Relaxed structures from a DFT study of F at the Σ5 (210)[001] symmetric tilt grain boundary in fcc Ir

They can include metastable forms and reference structures, such as a clean host or a free molecule. Learned potentials proposed many of the starting structures, and made any amorphous part.

A periodic cell (FIr149), relaxed in r2SCAN with the first 25 atoms held:
150
Lattice="9.6125 4.2988 0 0 8.5976 0 0 0 26.6006" pbc="T T T"
Ir 0 0.479 1.174
Ir 1.923 4.778 1.174
Ir 5.767 4.778 1.174
Ir 3.845 9.077 1.174
Ir 7.69 9.077 1.174
Ir 0 3.017 1.84
Ir 3.845 3.017 1.84
Ir 1.923 7.316 1.84
Ir 5.767 7.316 1.84
Ir 7.69 11.615 1.84
Ir 0 2.996 24.702
Ir 3.845 2.996 24.702
Ir 1.923 7.295 24.702
Ir 5.767 7.295 24.702
Ir 7.69 11.594 24.702
Ir 0 0.45 25.368
Ir 1.923 4.749 25.368
Ir 5.767 4.749 25.368
Ir 3.845 9.048 25.368
Ir 7.69 9.048 25.368
Ir 1.922 2.208 26.577
Ir 0 6.507 26.577
Ir 3.845 6.507 26.577
Ir 7.69 6.507 26.577
Ir 5.767 10.806 26.577
Ir 1.924 1.295 2.754
Ir 0.005 5.596 2.759
Ir 3.847 5.597 2.756
Ir 7.693 5.598 2.752
Ir 5.769 9.896 2.751
Ir 1.929 3.853 3.644
Ir 5.774 3.857 3.649
Ir 0.006 8.153 3.646
Ir 3.85 8.154 3.646
Ir 7.694 8.157 3.649
Ir 0.006 2.155 4.46
Ir 3.849 2.154 4.459
Ir 1.931 6.446 4.476
Ir 5.775 6.452 4.459
Ir 7.695 10.751 4.46
Ir 0.008 4.726 5.336
Ir 3.858 4.726 5.339
Ir 7.701 4.727 5.33
Ir 1.929 9.028 5.335
Ir 5.772 9.025 5.332
Ir 1.932 3.014 6.246
Ir 5.775 3.013 6.229
Ir 0.008 7.304 6.235
Ir 3.857 7.308 6.234
Ir 7.708 7.316 6.234
Ir 0.012 1.302 7.02
Ir 1.936 5.598 7.038
Ir 5.794 5.609 7.027
Ir 3.85 9.897 7.016
Ir 7.689 9.903 7.032
Ir 0.02 3.882 7.942
Ir 3.853 3.878 7.93
Ir 7.706 3.884 7.915
Ir 1.93 8.181 7.919
Ir 5.781 8.181 7.918
Ir 1.93 2.174 8.837
Ir 0.018 6.456 8.8
Ir 3.859 6.456 8.79
Ir 7.717 6.465 8.792
Ir 5.775 10.754 8.78
Ir 0.017 0.467 9.606
Ir 5.804 4.742 9.592
Ir 1.935 4.753 9.635
Ir 7.701 9.048 9.604
Ir 3.849 9.054 9.602
Ir 3.866 2.983 10.491
Ir 1.937 7.277 10.525
Ir 5.772 7.301 10.497
Ir 7.706 11.613 10.489
Ir 0.068 3.024 10.576
Ir 3.936 5.599 11.344
Ir 1.946 1.284 11.375
Ir 7.705 5.604 11.414
Ir 5.783 9.884 11.409
Ir 9.583 9.909 11.381
Ir 5.78 3.824 12.053
Ir 3.867 8.136 12.066
Ir 7.73 8.131 12.063
Ir 0.005 8.154 12.057
F 2.549 4.183 12.408
Ir 3.914 1.995 13.314
Ir 5.771 6.386 13.284
Ir 9.604 6.389 13.274
Ir 7.675 10.692 13.272
Ir 1.832 6.616 13.38
Ir 1.86 3.889 14.339
Ir 5.75 3.834 14.46
Ir 3.839 8.143 14.481
Ir 7.661 8.144 14.467
Ir 9.584 12.462 14.481
Ir 1.913 1.327 15.096
Ir 3.834 5.597 15.114
Ir 7.668 5.599 15.138
Ir 5.773 9.889 15.149
Ir 9.576 9.909 15.115
Ir 0.014 3.018 15.985
Ir 3.818 3.009 15.993
Ir 1.908 7.314 16.038
Ir 7.675 11.623 16.049
Ir 5.753 7.32 16.054
Ir 1.913 4.735 16.87
Ir 5.754 4.762 16.93
Ir 9.601 4.764 16.942
Ir 3.829 9.056 16.945
Ir 7.679 9.055 16.943
Ir 1.913 2.16 17.727
Ir 3.826 6.452 17.741
Ir 7.684 6.458 17.744
Ir 5.744 10.759 17.738
Ir 9.604 10.751 17.738
Ir 3.833 3.878 18.605
Ir 7.68 3.881 18.618
Ir 1.91 8.182 18.623
Ir 5.755 8.178 18.623
Ir 9.607 8.175 18.603
Ir 1.912 5.586 19.497
Ir 5.759 5.593 19.52
Ir 9.605 5.594 19.523
Ir 3.832 9.893 19.524
Ir 7.677 9.893 19.518
Ir 1.915 3.001 20.294
Ir 5.757 3.003 20.297
Ir 3.835 7.298 20.299
Ir 7.685 7.302 20.298
Ir 9.605 11.596 20.299
Ir 3.838 4.715 21.199
Ir 7.684 4.715 21.207
Ir 1.915 9.015 21.212
Ir 5.759 9.014 21.208
Ir 9.607 9.013 21.201
Ir 3.84 2.139 22.083
Ir 1.917 6.435 22.078
Ir 5.764 6.437 22.081
Ir 9.608 6.438 22.083
Ir 7.683 10.736 22.08
Ir 1.918 3.837 22.887
Ir 5.763 3.838 22.889
Ir 3.841 8.135 22.889
Ir 7.686 8.137 22.89
Ir 9.607 12.434 22.889
Ir 1.921 1.278 23.787
Ir 3.843 5.576 23.782
Ir 7.688 5.579 23.788
Ir 5.764 9.878 23.789
Ir 9.61 9.874 23.784

A periodic cell (FIr149), relaxed in r2SCAN with the first 25 atoms held:
150
Lattice="9.6125 4.2988 0 0 8.5976 0 0 0 26.6006" pbc="T T T"
Ir 0 0.479 1.174
Ir 1.923 4.778 1.174
Ir 5.767 4.778 1.174
Ir 3.845 9.077 1.174
Ir 7.69 9.077 1.174
Ir 0 3.017 1.84
Ir 3.845 3.017 1.84
Ir 1.923 7.316 1.84
Ir 5.767 7.316 1.84
Ir 7.69 11.615 1.84
Ir 0 2.996 24.702
Ir 3.845 2.996 24.702
Ir 1.923 7.295 24.702
Ir 5.767 7.295 24.702
Ir 7.69 11.594 24.702
Ir 0 0.45 25.368
Ir 1.923 4.749 25.368
Ir 5.767 4.749 25.368
Ir 3.845 9.048 25.368
Ir 7.69 9.048 25.368
Ir 1.922 2.208 26.577
Ir 0 6.507 26.577
Ir 3.845 6.507 26.577
Ir 7.69 6.507 26.577
Ir 5.767 10.806 26.577
Ir 7.693 5.602 2.75
Ir 1.925 1.302 2.751
Ir 0.002 5.599 2.757
Ir 3.848 5.599 2.756
Ir 5.77 9.9 2.751
Ir 5.772 3.862 3.649
Ir 0.004 8.16 3.65
Ir 3.851 8.159 3.65
Ir 7.695 8.162 3.65
Ir 1.927 3.862 3.652
Ir 0.006 2.162 4.457
Ir 3.851 2.162 4.457
Ir 1.929 6.458 4.462
Ir 5.776 6.459 4.46
Ir 7.693 10.759 4.46
Ir 0.007 4.737 5.341
Ir 3.852 4.736 5.34
Ir 7.698 4.738 5.332
Ir 1.93 9.037 5.327
Ir 5.773 9.036 5.333
Ir 1.932 3.023 6.246
Ir 5.774 3.024 6.241
Ir 0.013 7.319 6.239
Ir 3.854 7.319 6.239
Ir 7.702 7.323 6.242
Ir 0.014 1.316 7.014
Ir 1.934 5.607 7.042
Ir 5.782 5.615 7.02
Ir 3.853 9.914 7.016
Ir 7.699 9.913 7.018
Ir 0.014 3.896 7.936
Ir 3.852 3.895 7.937
Ir 7.704 3.897 7.918
Ir 1.937 8.201 7.918
Ir 5.78 8.199 7.923
Ir 1.934 2.18 8.814
Ir 0.021 6.471 8.799
Ir 3.857 6.472 8.801
Ir 7.716 6.48 8.804
Ir 5.775 10.776 8.796
Ir 0.018 0.478 9.593
Ir 5.781 4.774 9.595
Ir 3.858 9.082 9.596
Ir 7.705 9.08 9.607
Ir 1.934 4.754 9.668
Ir 0.029 3.027 10.547
Ir 1.939 7.329 10.499
Ir 5.785 7.34 10.49
Ir 7.707 11.635 10.485
Ir 3.834 3.032 10.555
Ir 1.933 1.344 11.449
Ir 0.011 5.611 11.425
Ir 3.888 5.625 11.422
Ir 7.688 5.606 11.394
Ir 5.792 9.913 11.404
Ir 5.801 3.864 12.073
Ir 0.011 8.16 12.057
Ir 3.875 8.18 12.058
Ir 7.71 8.151 12.08
Ir 1.994 3.913 12.198
Ir 2.012 6.621 13.149
Ir 9.54 6.293 13.237
Ir 3.853 2.091 13.269
Ir 5.782 6.392 13.275
Ir 7.686 10.686 13.264
F 1.289 4.171 14.125
Ir 5.729 3.811 14.476
Ir 3.841 8.135 14.481
Ir 7.679 8.1 14.486
Ir 9.591 12.414 14.474
Ir 7.674 5.569 15.136
Ir 5.751 9.886 15.129
Ir 1.901 1.268 15.166
Ir 3.873 5.593 15.16
Ir 9.523 9.879 15.198
Ir 3.776 3.006 15.963
Ir 1.909 7.259 16.015
Ir 7.687 11.582 16.041
Ir 5.75 7.295 16.05
Ir 9.593 7.264 16.051
Ir 1.911 4.732 16.904
Ir 5.755 4.727 16.935
Ir 9.61 4.734 16.936
Ir 3.829 9.044 16.932
Ir 7.654 9.02 16.945
Ir 1.915 2.152 17.705
Ir 3.827 6.435 17.741
Ir 5.74 10.743 17.749
Ir 7.682 6.433 17.76
Ir 9.598 10.733 17.751
Ir 3.826 3.861 18.599
Ir 7.677 3.862 18.622
Ir 1.915 8.159 18.622
Ir 5.753 8.162 18.625
Ir 9.604 8.158 18.613
Ir 1.908 5.575 19.502
Ir 5.768 5.581 19.507
Ir 9.607 5.576 19.522
Ir 3.833 9.877 19.52
Ir 7.664 9.885 19.511
Ir 1.913 2.99 20.294
Ir 5.751 2.993 20.305
Ir 3.837 7.281 20.304
Ir 7.683 7.289 20.309
Ir 9.601 11.584 20.306
Ir 3.837 4.703 21.204
Ir 7.685 4.703 21.208
Ir 1.916 9.004 21.205
Ir 5.756 9.003 21.21
Ir 9.6 9.002 21.202
Ir 3.838 2.131 22.08
Ir 1.914 6.422 22.064
Ir 5.762 6.428 22.081
Ir 9.608 6.43 22.081
Ir 7.683 10.728 22.082
Ir 1.916 3.827 22.896
Ir 5.763 3.833 22.889
Ir 3.839 8.128 22.893
Ir 7.684 8.132 22.891
Ir 9.607 12.429 22.894
Ir 1.92 1.271 23.785
Ir 3.84 5.572 23.78
Ir 7.687 5.574 23.787
Ir 5.764 9.873 23.787
Ir 9.611 9.873 23.784

A slab (FIr150), relaxed in r2SCAN with the first 25 atoms held:
151
Lattice="9.6125 4.2988 0 0 8.5976 0 0 0 38" pbc="T T F"
Ir 3.841 2.992 17.566
Ir 1.919 7.29 17.566
Ir 5.764 7.291 17.566
Ir 9.609 7.291 17.566
Ir 7.686 11.589 17.566
Ir 1.919 4.738 18.228
Ir 5.764 4.738 18.228
Ir 9.609 4.738 18.228
Ir 3.841 9.037 18.228
Ir 7.686 9.037 18.228
Ir 1.919 2.225 19.44
Ir 3.841 6.523 19.44
Ir 7.686 6.523 19.44
Ir 5.764 10.822 19.44
Ir 9.609 10.822 19.44
Ir 1.919 4.814 20.633
Ir 5.764 4.814 20.633
Ir 9.609 4.814 20.633
Ir 3.841 9.113 20.633
Ir 7.686 9.113 20.633
Ir 3.841 3.043 21.301
Ir 1.919 7.341 21.301
Ir 5.764 7.341 21.301
Ir 9.609 7.341 21.301
Ir 7.686 11.64 21.301
F 1.917 1.923 5.192
Ir 0.124 2.1 6.448
Ir 3.72 2.1 6.448
Ir 1.922 6.43 6.504
Ir 5.761 6.408 6.494
Ir 7.697 10.706 6.494
Ir 5.76 3.817 7.236
Ir 7.695 8.115 7.236
Ir 1.921 3.88 7.298
Ir 0.009 8.103 7.26
Ir 3.833 8.104 7.26
Ir 7.733 5.534 7.9
Ir 5.723 9.833 7.899
Ir 3.855 5.529 7.99
Ir 9.6 9.827 7.99
Ir 1.921 1.226 8.096
Ir 3.853 3.002 8.919
Ir 1.921 7.293 8.944
Ir 5.775 7.316 8.917
Ir 9.602 7.301 8.92
Ir 7.679 11.615 8.917
Ir 1.92 4.725 9.805
Ir 5.764 4.726 9.794
Ir 9.608 4.727 9.801
Ir 3.846 9.026 9.801
Ir 7.689 9.025 9.794
Ir 1.92 2.125 10.632
Ir 3.852 6.424 10.615
Ir 7.686 6.42 10.599
Ir 5.767 10.719 10.599
Ir 9.601 10.723 10.615
Ir 3.844 3.848 11.493
Ir 7.681 3.846 11.486
Ir 1.92 8.142 11.497
Ir 5.771 8.145 11.486
Ir 9.608 8.146 11.494
Ir 1.919 5.562 12.362
Ir 5.768 5.562 12.364
Ir 9.608 5.56 12.371
Ir 3.842 9.859 12.37
Ir 7.683 9.861 12.364
Ir 1.92 2.977 13.169
Ir 5.762 2.97 13.168
Ir 3.843 7.272 13.171
Ir 7.69 7.269 13.168
Ir 9.61 11.571 13.17
Ir 3.841 4.699 14.082
Ir 7.687 4.699 14.084
Ir 1.92 8.998 14.088
Ir 5.765 8.997 14.084
Ir 9.611 8.998 14.082
Ir 3.841 2.118 14.941
Ir 1.92 6.418 14.944
Ir 5.765 6.417 14.94
Ir 9.611 6.417 14.941
Ir 7.687 10.716 14.94
Ir 5.764 3.817 15.748
Ir 7.688 8.116 15.748
Ir 1.919 3.82 15.753
Ir 3.842 8.117 15.751
Ir 9.61 12.416 15.751
Ir 1.919 1.273 16.657
Ir 3.841 5.57 16.654
Ir 7.686 5.571 16.657
Ir 5.764 9.87 16.657
Ir 9.609 9.869 16.654
Ir 1.919 1.322 22.217
Ir 3.841 5.621 22.217
Ir 7.686 5.621 22.217
Ir 5.763 9.92 22.217
Ir 9.608 9.92 22.217
Ir 1.92 3.885 23.098
Ir 5.765 3.885 23.098
Ir 3.842 8.183 23.098
Ir 7.687 8.183 23.097
Ir 9.61 12.482 23.098
Ir 3.841 2.182 23.914
Ir 1.919 6.48 23.914
Ir 5.764 6.481 23.914
Ir 9.608 6.48 23.914
Ir 7.686 10.779 23.914
Ir 3.842 4.752 24.798
Ir 7.687 4.752 24.798
Ir 1.92 9.051 24.798
Ir 5.765 9.051 24.798
Ir 9.61 9.051 24.798
Ir 1.919 3.038 25.672
Ir 5.764 3.038 25.672
Ir 3.841 7.336 25.672
Ir 7.686 7.337 25.672
Ir 9.609 11.635 25.672
Ir 1.92 5.63 26.498
Ir 5.765 5.63 26.498
Ir 9.61 5.63 26.498
Ir 3.842 9.928 26.498
Ir 7.687 9.928 26.498
Ir 3.842 3.906 27.381
Ir 7.687 3.906 27.381
Ir 1.919 8.205 27.381
Ir 5.764 8.205 27.381
Ir 9.609 8.205 27.381
Ir 1.921 2.207 28.215
Ir 3.843 6.506 28.215
Ir 7.688 6.506 28.215
Ir 5.766 10.805 28.215
Ir 9.611 10.805 28.215
Ir 1.919 4.79 29.068
Ir 5.764 4.79 29.068
Ir 9.609 4.79 29.068
Ir 3.842 9.089 29.068
Ir 7.687 9.089 29.068
Ir -0.001 3.008 30.011
Ir 3.844 3.008 30.011
Ir 1.922 7.307 30.011
Ir 5.767 7.307 30.011
Ir 7.689 11.606 30.011
Ir 1.921 1.306 30.763
Ir 3.843 5.605 30.763
Ir 7.688 5.605 30.764
Ir 5.766 9.904 30.763
Ir 9.611 9.904 30.763
Ir 1.922 3.89 31.499
Ir 5.767 3.89 31.499
Ir 0 8.189 31.499
Ir 3.845 8.189 31.499
Ir 7.69 8.189 31.499

A slab (FIr150), relaxed in r2SCAN with the first 25 atoms held:
151
Lattice="9.6125 4.2988 0 0 8.5976 0 0 0 38" pbc="T T F"
Ir 3.841 2.992 17.566
Ir 1.919 7.29 17.566
Ir 5.764 7.291 17.566
Ir 9.609 7.291 17.566
Ir 7.686 11.589 17.566
Ir 1.919 4.738 18.228
Ir 5.764 4.738 18.228
Ir 9.609 4.738 18.228
Ir 3.841 9.037 18.228
Ir 7.686 9.037 18.228
Ir 1.919 2.225 19.44
Ir 3.841 6.523 19.44
Ir 7.686 6.523 19.44
Ir 5.764 10.822 19.44
Ir 9.609 10.822 19.44
Ir 1.919 4.814 20.633
Ir 5.764 4.814 20.633
Ir 9.609 4.814 20.633
Ir 3.841 9.113 20.633
Ir 7.686 9.113 20.633
Ir 3.841 3.043 21.301
Ir 1.919 7.341 21.301
Ir 5.764 7.341 21.301
Ir 9.609 7.341 21.301
Ir 7.686 11.64 21.301
F 2.619 3.16 5.233
Ir 3.892 2.084 6.472
Ir 5.776 6.424 6.496
Ir 9.55 6.386 6.511
Ir 1.916 6.467 6.498
Ir 7.689 10.71 6.502
Ir 1.875 3.875 7.202
Ir 3.844 8.138 7.242
Ir 7.678 8.129 7.247
Ir 9.598 12.425 7.244
Ir 5.777 3.825 7.257
Ir 1.908 1.232 7.977
Ir 3.852 5.54 7.985
Ir 7.674 5.521 8.012
Ir 5.75 9.839 7.983
Ir 9.603 9.829 7.983
Ir 3.858 3.004 8.927
Ir 1.923 7.314 8.926
Ir 5.761 7.314 8.927
Ir 9.609 7.305 8.928
Ir 7.691 11.593 8.932
Ir 1.929 4.715 9.745
Ir 5.764 4.737 9.802
Ir 9.611 4.729 9.799
Ir 3.841 9.03 9.8
Ir 7.698 9.021 9.816
Ir 1.922 2.126 10.605
Ir 0.004 6.425 10.612
Ir 3.838 6.426 10.614
Ir 7.69 6.425 10.614
Ir 5.765 10.722 10.608
Ir 0.007 3.849 11.494
Ir 3.833 3.847 11.486
Ir 7.689 3.846 11.49
Ir 1.921 8.146 11.491
Ir 5.766 8.146 11.49
Ir 1.919 5.562 12.366
Ir 5.765 5.561 12.367
Ir 9.609 5.561 12.369
Ir 3.839 9.861 12.368
Ir 7.684 9.863 12.368
Ir 1.917 2.976 13.167
Ir 5.762 2.976 13.167
Ir 3.843 7.273 13.17
Ir 7.69 7.276 13.172
Ir 9.611 11.571 13.169
Ir -0.001 4.7 14.085
Ir 3.841 4.699 14.081
Ir 7.687 4.701 14.086
Ir 1.919 8.999 14.087
Ir 5.764 9.001 14.086
Ir 3.842 2.119 14.94
Ir 1.919 6.419 14.947
Ir 5.765 6.419 14.939
Ir 9.609 6.418 14.941
Ir 7.686 10.717 14.94
Ir 1.92 3.819 15.751
Ir 5.764 3.821 15.75
Ir 3.843 8.118 15.751
Ir 7.687 8.119 15.752
Ir 9.608 12.417 15.751
Ir 1.919 1.273 16.656
Ir 3.842 5.572 16.657
Ir 7.686 5.572 16.657
Ir 5.764 9.872 16.658
Ir 9.608 9.871 16.657
Ir 1.919 1.323 22.217
Ir 3.841 5.621 22.217
Ir 7.686 5.621 22.217
Ir 5.763 9.92 22.217
Ir 9.608 9.92 22.217
Ir 1.92 3.885 23.098
Ir 5.765 3.885 23.097
Ir 3.842 8.184 23.097
Ir 7.687 8.184 23.098
Ir 9.61 12.482 23.098
Ir 3.841 2.182 23.914
Ir 1.919 6.481 23.914
Ir 5.763 6.481 23.914
Ir 9.608 6.481 23.914
Ir 7.686 10.78 23.914
Ir 3.842 4.752 24.798
Ir 7.687 4.753 24.798
Ir 1.92 9.051 24.798
Ir 5.765 9.051 24.798
Ir 9.61 9.051 24.798
Ir 1.919 3.038 25.672
Ir 5.764 3.038 25.672
Ir 3.841 7.337 25.672
Ir 7.686 7.337 25.672
Ir 9.609 11.636 25.672
Ir 1.92 5.63 26.498
Ir 5.765 5.63 26.498
Ir 9.61 5.63 26.498
Ir 3.842 9.929 26.498
Ir 7.687 9.929 26.498
Ir 3.842 3.907 27.381
Ir 7.687 3.907 27.381
Ir 1.919 8.205 27.381
Ir 5.764 8.206 27.381
Ir 9.609 8.206 27.381
Ir 1.921 2.207 28.215
Ir 3.843 6.506 28.215
Ir 7.688 6.506 28.215
Ir 5.766 10.805 28.215
Ir 9.611 10.805 28.215
Ir 1.919 4.791 29.068
Ir 5.764 4.791 29.068
Ir 9.609 4.791 29.068
Ir 3.842 9.09 29.068
Ir 7.687 9.089 29.068
Ir -0.001 3.008 30.011
Ir 3.844 3.008 30.011
Ir 1.922 7.307 30.011
Ir 5.766 7.307 30.011
Ir 7.689 11.606 30.011
Ir 1.921 1.307 30.764
Ir 3.843 5.605 30.764
Ir 7.688 5.605 30.764
Ir 5.766 9.904 30.764
Ir 9.611 9.904 30.764
Ir 1.922 3.89 31.499
Ir 5.767 3.891 31.499
Ir 0 8.189 31.499
Ir 3.845 8.189 31.499
Ir 7.69 8.189 31.499

A slab (FIr150), relaxed in r2SCAN with the first 25 atoms held:
151
Lattice="9.6125 4.2988 0 0 8.5976 0 0 0 38" pbc="T T F"
Ir 3.841 2.992 17.566
Ir 1.919 7.29 17.566
Ir 5.764 7.291 17.566
Ir 9.609 7.291 17.566
Ir 7.686 11.589 17.566
Ir 1.919 4.738 18.228
Ir 5.764 4.738 18.228
Ir 9.609 4.738 18.228
Ir 3.841 9.037 18.228
Ir 7.686 9.037 18.228
Ir 1.919 2.225 19.44
Ir 3.841 6.523 19.44
Ir 7.686 6.523 19.44
Ir 5.764 10.822 19.44
Ir 9.609 10.822 19.44
Ir 1.919 4.814 20.633
Ir 5.764 4.814 20.633
Ir 9.609 4.814 20.633
Ir 3.841 9.113 20.633
Ir 7.686 9.113 20.633
Ir 3.841 3.043 21.301
Ir 1.919 7.341 21.301
Ir 5.764 7.341 21.301
Ir 9.609 7.341 21.301
Ir 7.686 11.64 21.301
Ir 0 2.112 6.499
Ir 3.845 2.112 6.499
Ir 1.923 6.411 6.499
Ir 5.768 6.412 6.499
Ir 7.69 10.71 6.499
Ir 1.921 3.821 7.244
Ir 5.766 3.821 7.244
Ir 3.844 8.12 7.244
Ir 7.689 8.12 7.244
Ir 9.611 12.418 7.244
Ir 1.921 1.223 7.985
Ir 3.844 5.522 7.985
Ir 7.689 5.522 7.985
Ir 5.766 9.821 7.985
Ir 9.611 9.821 7.985
Ir 3.843 3.006 8.926
Ir 1.921 7.305 8.926
Ir 5.766 7.305 8.926
Ir 9.611 7.305 8.926
Ir 7.688 11.604 8.926
Ir 1.921 4.726 9.8
Ir 5.766 4.726 9.799
Ir 9.611 4.726 9.8
Ir 3.843 9.025 9.8
Ir 7.688 9.025 9.799
Ir 1.921 2.122 10.611
Ir 3.843 6.421 10.611
Ir 7.688 6.421 10.611
Ir 5.766 10.72 10.611
Ir 9.611 10.72 10.611
Ir 3.843 3.845 11.49
Ir 7.687 3.845 11.49
Ir 1.92 8.144 11.49
Ir 5.765 8.143 11.49
Ir 9.61 8.144 11.49
Ir 1.919 5.559 12.368
Ir 5.764 5.559 12.368
Ir 9.609 5.559 12.368
Ir 3.842 9.858 12.368
Ir 7.687 9.858 12.368
Ir 1.92 2.973 13.17
Ir 5.765 2.972 13.17
Ir 3.842 7.271 13.17
Ir 7.688 7.271 13.17
Ir 9.61 11.57 13.17
Ir 3.842 4.698 14.085
Ir 7.687 4.698 14.085
Ir 1.919 8.997 14.085
Ir 5.764 8.997 14.085
Ir 9.609 8.997 14.085
Ir 3.842 2.118 14.94
Ir 1.92 6.416 14.941
Ir 5.765 6.417 14.941
Ir 9.61 6.416 14.94
Ir 7.687 10.715 14.941
Ir 1.919 3.817 15.75
Ir 5.765 3.818 15.751
Ir 3.842 8.117 15.751
Ir 7.687 8.117 15.752
Ir 9.609 12.416 15.751
Ir 1.918 1.272 16.656
Ir 3.841 5.571 16.657
Ir 7.686 5.571 16.656
Ir 5.763 9.87 16.657
Ir 9.608 9.87 16.656
Ir 1.92 1.322 22.218
Ir 3.841 5.62 22.218
Ir 7.686 5.622 22.216
Ir 5.763 9.921 22.217
Ir 9.607 9.919 22.217
Ir 1.919 3.886 23.093
Ir 5.765 3.885 23.099
Ir 3.842 8.183 23.098
Ir 7.687 8.184 23.099
Ir 9.609 12.482 23.097
Ir 3.84 2.18 23.918
Ir 1.918 6.48 23.912
Ir 5.763 6.481 23.913
Ir 9.61 6.48 23.914
Ir 7.686 10.779 23.913
Ir 3.842 4.75 24.799
Ir 7.689 4.754 24.796
Ir 9.611 9.048 24.799
Ir 1.917 9.052 24.801
Ir 5.762 9.051 24.8
Ir 1.92 3.035 25.675
Ir 5.764 3.036 25.672
Ir 3.839 7.335 25.672
Ir 7.684 7.338 25.672
Ir 9.608 11.633 25.671
Ir 0.005 1.33 26.494
Ir 1.921 5.627 26.497
Ir 5.766 5.628 26.499
Ir 3.835 9.926 26.502
Ir 7.688 9.927 26.498
Ir 0.002 3.907 27.379
Ir 3.839 3.906 27.377
Ir 7.689 3.906 27.377
Ir 1.92 8.205 27.385
Ir 5.764 8.202 27.383
Ir 3.84 6.506 28.214
Ir 7.698 6.497 28.199
Ir 5.764 10.81 28.212
Ir 9.611 10.803 28.215
Ir 1.927 2.194 28.266
Ir 1.921 4.793 29.066
Ir 5.76 4.794 29.067
Ir 9.608 4.784 29.065
Ir 3.856 9.081 29.066
Ir 7.689 9.074 29.062
Ir 3.851 3.02 30.009
Ir 1.909 7.311 30.015
Ir 5.75 7.32 30.013
Ir 9.604 7.309 30.011
Ir 7.675 11.601 29.984
Ir 5.776 9.905 30.749
Ir 1.878 1.351 30.799
Ir 3.843 5.618 30.762
Ir 7.678 5.61 30.759
Ir 9.599 9.904 30.762
Ir 1.916 3.941 31.498
Ir 5.775 3.897 31.501
Ir 3.889 8.157 31.527
Ir 7.689 8.183 31.494
Ir 9.552 12.457 31.487
F 2.624 9.216 32.78
